Relaxed crystal structures

CuMnSc2O5 (P-6m2), relaxed in r2SCAN+U:
{"group": "P-6m2", "cell": {"a": 3.31, "c": 11.346}, "sites": [["Cu", "1e", "2/3", "1/3", 0], ["O", "2i", "2/3", "1/3", 0.1615], ["Sc", "2g", 0, 0, 0.2481], ["O", "2h", "1/3", "2/3", 0.3318], ["Mn", "1d", "1/3", "2/3", 0.5], ["O", "1b", 0, 0, 0.5]]}

CuCoSc2O5 (P3m1), relaxed in r2SCAN+U:
{"group": "P3m1", "cell": {"a": 3.285, "c": 11.296}, "sites": [["Cu", "1a", 0, 0, 0], ["Co", "1b", "1/3", "2/3", 0.4994], ["Sc", "1c", "2/3", "1/3", 0.2518], ["Sc", "1c", "2/3", "1/3", 0.7509], ["O", "1a", 0, 0, 0.1616], ["O", "1a", 0, 0, 0.8371], ["O", "1b", "1/3", "2/3", 0.3328], ["O", "1b", "1/3", "2/3", 0.664], ["O", "1c", "2/3", "1/3", 0.4899]]}

Cu3FeSc4O9 (P-6m2), relaxed in r2SCAN+U:
{"group": "P-6m2", "cell": {"a": 3.247, "c": 23.089}, "sites": [["Cu", "1c", "1/3", "2/3", 0], ["O", "2h", "1/3", "2/3", 0.0795], ["Sc", "2g", 0, 0, 0.123], ["O", "2i", "2/3", "1/3", 0.1664], ["Cu", "2i", "2/3", "1/3", 0.2459], ["O", "2i", "2/3", "1/3", 0.3254], ["Sc", "2g", 0, 0, 0.3689], ["O", "2h", "1/3", "2/3", 0.4127], ["Fe", "1d", "1/3", "2/3", 0.5], ["O", "1b", 0, 0, 0.5]]}

CuScGaO4 (R3m), relaxed in r2SCAN+U:
{"group": "R3m", "cell": {"a": 3.362, "c": 23.955}, "sites": [["Sc", "3a", 0, 0, 0], ["Cu", "3a", 0, 0, 0.2162], ["Ga", "3a", 0, 0, 0.7888], ["O", "3a", 0, 0, 0.2965], ["O", "3a", 0, 0, 0.7099], ["O", "3a", 0, 0, 0.1265], ["O", "3a", 0, 0, 0.8687]]}

CuFeSc2O5 (P-6m2), relaxed in HSE06:
{"group": "P-6m2", "cell": {"a": 3.271, "c": 11.636}, "sites": [["Cu", "1e", "2/3", "1/3", 0], ["O", "2i", "2/3", "1/3", 0.1572], ["Sc", "2g", 0, 0, 0.2424], ["O", "2h", "1/3", "2/3", 0.3279], ["Fe", "1d", "1/3", "2/3", 0.5], ["O", "1b", 0, 0, 0.5]]}

CuFeSc2O5 (P63/mmc), relaxed in r2SCAN+U:
{"group": "P6_3/mmc", "cell": {"a": 3.272, "c": 23.337}, "sites": [["Cu", "2a", 0, 0, 0], ["O", "4e", 0, 0, 0.0786], ["Sc", "4f", "1/3", "2/3", 0.1212], ["O", "4f", "2/3", "1/3", 0.1639], ["Fe", "2d", "2/3", "1/3", 0.25], ["O", "2c", "1/3", "2/3", 0.25]]}

CuFeSc2O5 (Pmma), relaxed in r2SCAN+U:
{"group": "Pmma", "cell": {"a": 11.593, "b": 3.265, "c": 5.693}, "sites": [["Sc", "2a", 0, 0, 0], ["Sc", "2d", 0, 0.5, 0.5], ["Fe", "2e", 0.25, 0, 0.3397], ["Cu", "2f", 0.25, 0.5, 0.8565], ["O", "2f", 0.25, 0.5, 0.4871], ["O", "4i", 0.0816, 0, 0.3255], ["O", "4j", 0.0891, 0.5, 0.8446]]}
